Relaxed surfaces of Ca3Bi2O8 (I41/a)

Miller indices refer to the conventional cell with roughly a = 11.9 Å, c = 10.2 Å. A slab's termination, or an adsorbate's site, needn't be the most stable one. Unless it was free, the lattice is the bulk crystal's, which may come from another functional.

A (211) slab (24 Bi, 36 Ca and 96 O atoms), relaxed in r2SCAN with the first 80 atoms held:
156
Lattice="9.9543 0 0 -1.8757 15.7565 0 0 0 30.9696" pbc="T T F"
O 4.488 9.265 11.852
Bi 4.458 3.301 11.968
O 5.298 1.273 12.131
Ca 8.15 4.724 12.12
Ca 1.412 6.049 12.2
O 7.874 10.287 12.251
O 1.014 11.448 12.282
O 8.616 2.137 12.424
Ca 4.977 6.881 12.502
O 6.004 4.463 12.633
Ca 2.091 9.434 12.631
O 8.366 13.303 12.618
O 5.035 12.299 12.66
Bi 8.362 8.232 12.794
Bi -0.692 11.547 13.404
O 2.635 7.48 13.538
O -0.696 6.477 13.579
Ca 5.579 10.345 13.567
O 1.666 15.316 13.565
Ca 2.693 12.898 13.695
O 0.93 1.885 13.773
O 6.656 8.332 13.916
O -0.204 9.492 13.947
Ca 6.258 13.73 13.998
O 4.248 2.749 14.067
Ca -0.48 15.055 14.078
Bi 5.087 0.721 14.229
O 3.182 10.514 14.346
O 8.598 3.954 14.515
O 4.239 14.727 14.476
Bi 8.863 1.82 14.588
O 7.509 11.624 14.649
O 1.471 5.157 14.691
O 0.374 12.751 14.667
O 7.307 15.56 14.695
O 6.762 1.91 14.871
Ca 2.284 3.158 14.888
Ca 6.136 4.387 14.937
O 4.693 6.179 14.904
Bi 2.794 6.725 15.431
Bi -0.509 5.608 15.539
Ca 6.103 7.947 16.033
O 7.546 6.154 16.065
Ca 0 9.175 16.081
O 5.477 10.423 16.099
O 4.729 0.71 16.321
O 0.813 7.176 16.279
O 3.056 12.53 16.274
O 0.035 15.339 16.303
Bi 3.375 10.513 16.381
O 3.641 8.379 16.455
O 6.124 13.363 16.494
O 9.057 1.819 16.624
Bi 7.151 11.612 16.74
O 7.991 9.584 16.903
Ca 0.889 13.035 16.892
O 2.488 2.841 17.023
Ca 4.105 14.359 16.972
O 5.583 4.001 17.054
O 1.354 10.448 17.196
Ca 7.67 15.192 17.274
Ca 6.659 1.988 17.403
O -0.35 4.853 17.432
O 2.98 5.857 17.39
O -1.257 12.774 17.405
Bi 2.976 0.786 17.566
Bi 3.876 4.101 18.176
O 7.203 0.034 18.31
Ca 0.194 2.899 18.339
O 6.235 7.87 18.337
O 1.997 14.787 18.351
Ca 7.261 5.452 18.467
O 3.623 10.196 18.545
O 1.27 0.886 18.688
O 4.365 2.046 18.719
Ca 0.872 6.284 18.77
Ca 4.088 7.609 18.85
O 6.941 11.06 18.839
Bi 7.78 9.032 19.001
O 7.75 3.068 19.118
O 8.411 3.558 7.522
O 5.571 5.214 7.963
Ca 9.021 1.428 8.058
Bi 6.639 3.635 8.611
O 9.065 7.051 8.617
O 6.919 1.636 8.906
Ca -0.192 4.707 9.117
O 6.297 9.411 9.102
Ca 6.883 6.938 9.233
O -0.089 10.015 9.197
Ca 3.691 5.379 9.428
O 7.166 15.463 9.371
Bi 0.566 8.112 9.504
O 0.322 2.396 9.57
O 1.594 6.319 9.641
O 3.845 11.423 9.807
O 4.877 3.399 9.931
O 4.67 7.254 9.929
O 2.34 9.306 9.858
Bi 4.441 9.3 9.887
Ca 7.909 10.813 9.881
O 6.577 12.625 9.913
O -0.592 12.907 9.9
O 7.67 4.743 9.96
Ca 1.381 11.686 10.04
Bi 7.967 14.177 10.679
Bi 4.792 13.005 10.827
O 2.927 13.828 10.947
Ca 7.302 0.9 10.979
Ca 1.595 15.698 11.334
O 2.764 2.124 11.496
O 0.359 4.235 11.55
O 7.35 7.067 11.492
O 1.079 0.007 11.575
Bi 0.673 2.203 11.577
O 0.265 8.105 11.564
O 5.986 14.604 11.674
O 3.438 5.082 11.762
O 8.801 7.251 19.207
O 4.377 13.486 19.295
O 2.02 4.228 19.406
O 1.925 8.099 19.42
Bi 1.611 10.13 19.393
O 1.206 12.327 19.395
O 4.889 5.266 19.477
O -0.48 10.209 19.474
Ca -1.187 12.392 19.636
Ca 4.936 11.433 19.99
O 7.435 14.262 20.023
Bi 5.571 15.085 20.143
Bi 2.395 13.913 20.291
Ca 0.903 0.647 20.93
O 7.568 5.079 21.041
O 4.569 7.59 21.01
O 7.362 8.934 21.038
Ca 4.33 1.52 21.089
O -0.056 3.027 21.112
Bi 7.797 3.033 21.083
O 1 15.183 21.07
O 3.786 15.465 21.056
O 8.393 0.91 21.162
O 0.69 6.015 21.329
O 1.962 9.937 21.399
Bi 1.718 4.221 21.466
Ca 8.547 6.954 21.542
O 3.197 12.626 21.599
Ca 5.356 5.395 21.737
O 2.374 2.318 21.773
O 5.942 2.922 21.868
Ca 2.476 7.626 21.853
O 5.32 10.697 22.064
O 3.173 5.282 22.353
Bi 5.599 8.698 22.359
Ca 3.217 10.905 22.912
O 6.668 7.119 23.006
O 3.828 8.776 23.447

A (211) slab (24 Bi, 36 Ca and 96 O atoms), relaxed in r2SCAN:
156
Lattice="9.9543 0 0 -1.8757 15.7565 0 0 0 30.2972" pbc="T T F"
O 8.326 13.541 7.554
O -0.273 10.044 8.197
O 4.58 12.133 8.176
Bi -0.849 11.907 8.338
O 1.826 15.456 8.359
Ca 4.695 10.079 8.586
O 0.897 1.747 8.817
O 4.544 2.728 8.846
O 5.069 7.782 8.936
Ca 2.811 13.135 8.879
Ca -0.372 15.207 8.941
Ca 6.119 13.545 8.991
Bi 5.155 0.809 9.225
Ca 2.414 3.234 9.356
O 1.352 5.174 9.489
O 7.48 11.591 9.537
O 0.534 12.858 9.459
O 4.279 14.802 9.543
O 8.657 3.815 9.589
Ca 6.317 4.39 9.643
O 5.019 6.468 9.631
O 2.602 9.877 9.648
O 6.944 1.906 9.66
O 7.324 15.421 9.695
Bi 9.042 1.716 9.75
O 7.725 6.317 10.243
Bi 2.839 7.048 10.241
Ca 0.21 9.404 10.419
Bi -0.388 5.55 10.471
Ca 6.273 8.039 10.893
O 5.447 10.377 10.915
O 0.63 7.322 11.072
O 3.033 12.448 11.195
O 0.076 15.311 11.203
O 4.809 0.707 11.267
Bi 3.356 10.425 11.474
O 6.094 13.261 11.484
O 2.545 2.868 11.634
Bi 7.15 11.518 11.635
O 3.816 8.367 11.654
O 8.146 9.595 11.704
O 9.056 1.666 11.753
O 5.65 4.135 11.779
Ca 0.882 13.058 11.83
Ca 4.1 14.314 11.979
O 2.952 5.895 12.129
O 1.294 10.331 12.183
Ca 7.646 15.068 12.176
Ca 6.667 2.032 12.32
O -1.26 12.726 12.275
Bi 3 0.866 12.375
O -0.515 4.928 12.398
Bi 3.87 4.185 12.887
O 7.148 0.049 13.249
Ca 0.239 2.954 13.244
O 6.364 7.784 13.174
O 1.995 14.834 13.251
O 4.396 2.176 13.481
Ca 7.266 5.43 13.516
O 1.431 1.011 13.642
Ca 0.895 6.362 13.586
O 3.621 10.323 13.59
O 6.916 10.946 13.701
Ca 4.182 7.587 13.785
Bi 7.846 8.996 13.917
O 7.764 3.08 14.001
O 4.927 5.316 14.249
O 1.293 12.281 14.17
O 2.152 4.218 14.251
O 8.854 7.272 14.263
Bi 1.57 10.128 14.277
O 1.996 8.118 14.399
O 4.173 13.449 14.367
O 7.396 14.488 14.546
O -0.52 10.232 14.613
Ca -1.131 12.686 14.616
Ca 5.068 11.492 14.705
Bi 5.493 15.035 15.118
Bi 2.177 13.919 15.179
Ca 4.478 1.705 15.592
Ca 0.722 0.511 15.681
O 0.112 2.966 15.685
O 0.274 14.466 15.751
O 7.55 5.08 15.898
O 3.497 15.505 15.93
Bi 7.976 3.07 16.02
O 0.691 5.925 16.034
O 4.619 7.882 16.048
O 7.394 8.979 16.046
O 8.253 0.917 16.127
O 1.782 10.117 16.296
Bi 1.699 4.201 16.38
Ca 5.363 5.61 16.512
O 2.629 2.252 16.596
O 5.924 2.875 16.707
Ca 8.651 6.835 16.712
O 8.115 12.186 16.655
Ca 2.28 7.768 16.781
O 5.149 11.021 16.816
O 2.398 13.148 17.048
O 5.675 14.12 17.046
O 3.181 5.414 17.124
Ca -0.647 10.244 17.054
Bi 5.675 9.013 17.41
O 0.106 8.269 17.899
Bi 6.546 12.331 17.922
O 0.852 0.472 18.022
Ca 2.879 11.165 17.978
O 8.252 2.866 18.114
Ca 0.024 13.886 18.121
O 6.594 7.302 18.169
Ca 3.57 14.64 18.319
Ca 8.664 0.14 18.468
O 3.896 9.063 18.518
O 0.489 11.531 18.544
O 1.4 3.602 18.593
O 5.729 4.831 18.643
Bi 2.396 1.68 18.662
O 7.001 10.329 18.663
Bi 6.19 2.772 18.823
O 1.576 15.693 18.813
O 4.736 12.491 19.03
O 6.513 0.75 19.103
O 7.594 13.643 19.094
O 8.916 5.876 19.226
O 4.098 2.82 19.382
Ca 3.273 5.159 19.404
Bi -0.02 7.647 19.826
Ca 9.336 3.794 19.879
Bi 6.707 6.15 20.056
O 1.821 6.881 20.054
Bi 0.503 11.481 20.547
O 6.944 3.32 20.649
O 2.602 11.292 20.637
O 0.346 13.533 20.603
O 4.527 6.73 20.666
Ca 3.228 8.807 20.654
O 0.888 9.382 20.708
O 9.012 0.339 20.839
O 2.066 1.607 20.76
O 8.194 8.024 20.809
O 3.391 14.153 20.754
Ca 7.131 9.964 20.942
Bi 4.391 12.389 21.073
Ca 1.551 15.409 21.306
Ca 6.734 0.062 21.418
O 4.477 5.415 21.361
Ca 8.042 13.747 21.356
O 5.001 10.469 21.451
O -1.305 11.451 21.48
Ca 4.85 3.119 21.711
O 5.844 13.498 21.939
Bi 0.44 1.29 21.959
O 4.965 1.064 22.121
O -0.135 3.154 22.1
O -0.656 15.413 22.744

A (101) slab (16 Bi, 24 Ca and 64 O atoms), relaxed in r2SCAN:
104
Lattice="9.9543 0 0 -2.6929 9.5831 0 0 0 31.6735" pbc="T T F"
O 1.271 2.615 7.597
Ca -0.891 3.3 8.008
O 3.18 0.177 8.23
Bi 1.219 0.722 8.484
O 9.151 1.134 8.641
Ca 2.192 4.053 9.234
Ca 0.516 7.541 9.197
O -1.688 8.391 9.219
O 7.26 3.363 9.297
O 2.598 6.334 9.323
O -0.008 4.785 9.441
O 4.309 3.648 9.699
Ca 4.247 1.403 9.932
O 1.896 1.796 10.17
O 5.542 6.373 10.31
O 2.241 8.872 10.333
Bi 3.785 7.514 10.447
Ca 8.017 1.461 10.511
Bi 5.982 4.257 10.614
Ca 7.439 7.678 11.225
O 5.128 8.931 11.332
O -0.057 6.861 11.375
O 6.118 2.195 11.456
Bi -0.3 4.815 11.503
O 7.58 5.216 11.627
O 1.686 4.04 11.687
O -0.58 2.636 11.885
Bi 1.432 1.855 12.213
O 3.561 1.593 12.295
Ca 0.99 8.655 12.386
O -1.409 9.403 12.365
O 3.31 7.219 12.455
O 5.145 4.353 12.64
Ca 3.123 5.086 12.922
Bi 5.302 2.286 13.387
O 6.406 7.476 13.419
Bi 4.707 8.588 13.539
O 5.619 0.172 13.567
O -0.535 4.885 13.657
Ca 6.939 5.399 14.084
O 1.131 1.979 14.216
O 0.452 7.881 14.364
O 6.805 3.11 14.507
O 8.459 0.357 14.624
Ca 8.935 2.599 14.697
Ca -1.892 8.934 14.812
O 2.293 5.171 14.92
O 4.268 2.182 15.142
Bi 0.299 6.038 15.247
O 3.846 7.931 15.375
O -1.606 6.601 15.744
Ca 1.701 9.316 15.692
O 5.524 5.515 15.929
Ca 2.218 2.8 15.982
O 0.073 4.185 16.298
Bi 3.62 6.078 16.426
O 2.344 0.351 16.532
O 1.626 6.945 16.753
Ca 5.81 3.183 16.862
O 8.107 2.176 17.05
Ca 4.937 9.517 16.977
O 7.067 9.006 17.166
O 3.466 4.235 17.309
O 5.481 0.554 17.458
Ca 6.934 6.717 17.589
O 4.453 7.231 18.017
O 0.992 2.361 18.107
Bi -0.788 3.528 18.135
Bi 1.309 0.247 18.286
O 7.467 4.64 18.255
Ca 0.795 7.031 18.752
O -1.227 7.763 19.033
O 0.608 4.897 19.218
O 5.327 2.713 19.309
Ca 2.928 3.461 19.287
O 3.051 0.94 19.378
Bi 5.179 0.678 19.461
O 4.499 9.48 19.788
O 6.293 6.901 20.046
O 2.233 8.077 19.987
O 0.493 0.338 20.217
Bi 4.219 7.301 20.17
O 8.745 3.185 20.341
O 3.976 5.255 20.298
Ca 6.433 4.438 20.449
Bi -2.064 7.86 21.059
Ca 8.549 1.072 21.163
Bi 0.133 4.602 21.226
O 1.677 3.244 21.34
O 8.331 5.743 21.364
O 4.715 0.737 21.504
Ca 2.364 1.13 21.741
O -0.391 8.468 21.975
O 3.926 7.331 22.232
O 1.32 5.782 22.351
Ca 1.727 8.063 22.439
O 6.613 8.753 22.376
O 5.607 3.725 22.454
Ca 3.402 4.575 22.476
O 7.414 1.399 23.032
Bi 5.392 1.811 23.19
O 3.431 2.356 23.443
Ca 4.809 8.816 23.666
O 2.648 9.501 24.077

A (100) slab (16 Bi, 24 Ca and 64 O atoms), relaxed in r2SCAN:
104
Lattice="10.3548 0 0 0 12.0235 0 0 0 28.1496" pbc="T T F"
O 1.604 3.62 7.755
O 0.985 9.632 7.755
Ca 3.256 1.994 7.89
Ca 9.687 8.006 7.89
O 5.272 1.354 8.781
O 7.671 7.366 8.781
O 1.894 0.613 8.934
Bi 2.232 5.185 8.868
O 0.695 6.625 8.934
Bi 0.357 11.196 8.868
O 9.427 0.714 9.033
O 3.517 6.726 9.033
O 4.048 3.909 9.062
O 8.895 9.921 9.062
Ca 0.372 2.523 9.721
Ca 2.217 8.535 9.721
Bi 5.257 2.675 10.258
Bi 7.687 8.686 10.258
Ca 7.913 0.147 10.584
O 9.109 3.708 10.611
O 1.586 4.411 10.605
Ca 5.031 6.158 10.584
O 3.835 9.72 10.611
O 1.003 10.423 10.605
O 6.284 4.376 10.811
O 6.66 10.388 10.811
Ca 0.002 5.965 11.292
Ca 2.587 11.976 11.292
O 6.751 1.817 11.516
O 3.811 2.07 11.54
O 6.193 7.829 11.516
O 9.133 8.082 11.54
O 0.852 1.659 11.785
O 1.737 7.67 11.785
Bi 7.833 3.657 12.141
Bi 5.11 9.669 12.141
Ca 2.318 3.507 12.558
Ca 0.27 9.519 12.558
O 4.167 5.663 12.744
O 8.777 11.675 12.744
O 8.678 5.364 12.865
O 4.266 11.375 12.865
O 1.326 5.425 13.36
O 1.263 11.436 13.36
Bi 10.315 0.977 13.513
Ca 4.962 1.433 13.482
Bi 2.628 6.988 13.513
Ca 7.981 7.444 13.482
O 8.952 2.621 13.652
O 6.354 3.558 13.666
O 3.991 8.633 13.652
O 6.589 9.569 13.666
O 1.177 2.454 14.484
O 3.775 3.39 14.497
O 1.412 8.466 14.484
O 9.169 9.402 14.497
Bi 5.138 5.035 14.637
Bi 7.806 11.047 14.637
Ca 10.14 4.579 14.667
Ca 2.804 10.591 14.667
O 6.504 0.587 14.789
O 6.44 6.599 14.789
O 3.5 0.648 15.284
O 9.443 6.66 15.284
O 9.344 0.349 15.406
O 3.599 6.36 15.406
Ca 7.496 2.504 15.591
Ca 5.448 8.516 15.591
Bi 2.656 2.355 16.009
Bi 10.288 8.367 16.009
O 6.029 4.353 16.365
O 6.914 10.365 16.365
O 8.988 3.942 16.61
O 1.573 4.195 16.633
O 3.955 9.954 16.61
O 1.015 10.207 16.633
Ca 5.179 0.047 16.857
Ca 7.764 6.059 16.857
O 1.106 1.635 17.339
O 1.482 7.647 17.339
O 6.764 1.6 17.545
O 3.931 2.303 17.538
O 6.18 7.612 17.545
O 9.012 8.315 17.538
Ca 2.735 5.865 17.565
Ca 10.208 11.877 17.565
Bi 0.079 3.337 17.892
Bi 2.509 9.349 17.892
Ca 5.549 3.488 18.428
Ca 7.394 9.5 18.428
O 9.226 2.103 19.087
O 4.249 5.298 19.117
O 3.718 8.114 19.087
O 8.694 11.31 19.117
O 7.071 5.399 19.216
O 5.872 11.41 19.216
Bi 7.409 0.827 19.282
Bi 5.535 6.839 19.282
O 0.095 4.658 19.369
O 2.494 10.67 19.369
Ca 8.433 4.017 20.259
Ca 4.51 10.029 20.259
O 6.781 2.392 20.394
O 6.162 8.403 20.394

A (112) slab (24 Bi, 36 Ca and 96 O atoms), relaxed in r2SCAN:
156
Lattice="9.9543 0 0 0 17.0038 0 0 0 28.286" pbc="T T F"
O 5.824 10.542 7.029
Ca 7.621 11.997 7.374
O 4.977 15.629 7.516
O 9.782 5.857 7.82
O 9.814 11.937 7.852
Ca 3.117 16.838 8.069
Ca 6.384 0.289 8.322
O 8.165 9.849 8.334
Bi 6.191 9.349 8.546
O 3.869 12.644 8.499
O 8.481 16.35 8.473
Ca 1.65 13.359 8.65
O 3.24 4.13 8.666
Bi 1.446 5.23 8.732
O 6.311 7.403 8.895
O 2.735 6.913 8.956
O 6.981 13.405 8.98
Bi 4.918 14.272 9.103
O 4.41 1.191 9.241
O 1.683 0.944 9.406
O 7.23 2.036 9.358
Bi 9.875 10.572 9.403
Ca 9.399 1.455 9.497
Ca 4.891 5.643 9.53
O 3.02 15.184 9.491
O 0.859 3.449 9.622
Ca 8.477 6.712 9.705
O 7.145 4.939 10.036
O 0.256 14.399 10.044
Bi 8.25 15.023 10.038
O 0.326 8.655 10.081
O 1.507 11.64 10.09
O 6.192 15.76 10.067
Bi 2.999 2.447 10.159
O 5.687 10.146 10.323
Ca 3.631 11.331 10.513
O 0.763 6.049 10.603
O 4.748 3.597 10.863
Bi 2.146 7.626 10.931
Bi 6.836 3.173 10.993
O 8.842 11.052 11.037
Ca 1.503 16.227 11.005
O 4.818 13.332 11.059
O 8.987 16.779 11.139
O 3.926 6.64 11.396
O 3.119 9.319 11.411
Ca 6.815 11.972 11.428
O 8.861 2.557 11.576
Ca 5.156 16.993 11.557
O 8.034 13.885 11.733
O 3.21 0.958 11.804
Ca 0.294 4.228 11.797
O 7.769 7.246 11.921
O 2.312 3.412 12.024
Ca 0.47 12.8 12.032
Ca 5.4 8.494 12.19
O 6.562 1.493 12.395
O 2.122 14.718 12.496
Ca 8.995 9.159 12.559
O 2.801 12.027 12.642
O 6.639 4.314 12.838
O 1.152 7.871 12.822
Bi 8.642 0.883 12.918
Ca 4.221 4.951 12.86
O 0.807 0.694 12.997
Bi 3.861 13.73 12.96
O 6.974 10.115 13.074
O 5.087 15.482 13.25
O 5.626 12.628 13.528
Bi 2.495 1.869 13.583
Bi 7.574 6.071 13.631
Ca 2.28 10.028 13.631
O 0.132 10.812 13.649
O 9.555 5.159 13.709
O 5.702 6.845 13.886
Ca 7.48 14.228 13.911
O 4.445 9.676 14.071
O 8.583 16.202 14.07
O 4.042 3.077 14.215
O 9.859 13.555 14.216
O 2.785 5.908 14.4
Ca 1.007 15.529 14.375
O 8.355 1.941 14.637
O 8.886 7.594 14.577
Ca 6.207 2.725 14.655
Bi 0.913 6.682 14.655
Bi 5.992 10.884 14.703
O 2.861 0.125 14.758
O 3.4 14.275 15.036
O 1.513 2.638 15.212
O 7.68 12.059 15.289
Bi 4.626 16.027 15.326
Ca 4.266 7.802 15.426
O 1.848 8.439 15.448
Bi 9.799 11.87 15.368
O 7.335 4.882 15.464
O 5.686 0.726 15.644
Ca 9.446 3.594 15.727
O 6.365 15.038 15.79
O 1.925 11.259 15.891
Ca 3.087 4.259 16.096
O 6.175 9.341 16.262
Ca 8.017 16.957 16.254
O 0.718 5.507 16.365
Ca 8.193 8.525 16.489
O 5.277 11.794 16.482
O 0.453 15.872 16.553
O 9.58 10.196 16.71
Ca 3.331 12.764 16.729
Ca 1.672 0.781 16.858
O 5.369 3.434 16.875
O 4.562 6.113 16.89
O 9.454 12.977 17.147
O 9.599 1.701 17.249
O 3.669 16.425 17.227
Bi 1.651 9.58 17.293
Ca 6.984 13.53 17.281
Bi 6.341 5.127 17.355
O 3.739 9.156 17.423
O 7.724 6.704 17.683
Ca 4.856 1.422 17.773
O 2.8 2.607 17.963
Bi 5.488 10.306 18.127
O 6.98 1.113 18.196
O 8.161 4.098 18.205
O 2.295 13.996 18.219
Bi 0.237 14.733 18.248
O 8.231 15.358 18.242
O 1.342 7.813 18.25
Ca 0.01 6.041 18.581
O 7.629 9.303 18.664
Ca 3.596 7.109 18.756
Ca 9.042 11.297 18.789
O 5.467 14.572 18.795
Bi 8.567 2.181 18.883
O 1.257 10.717 18.928
O 6.804 11.808 18.88
O 4.077 11.561 19.045
Bi 3.569 15.485 19.183
O 5.752 5.84 19.33
O 1.506 16.352 19.306
O 2.176 5.35 19.391
Bi 7.041 7.523 19.554
O 5.247 8.622 19.62
Ca 6.837 16.398 19.636
Bi 2.296 3.404 19.74
O 4.618 0.109 19.787
O 0.006 13.406 19.813
O 0.322 2.904 19.952
Ca 2.103 12.464 19.964
Ca 5.37 12.918 20.217
O 8.627 0.816 20.434
O 8.66 6.896 20.466
O 3.51 14.127 20.77
Ca 0.866 0.756 20.912
O 2.663 2.211 21.257
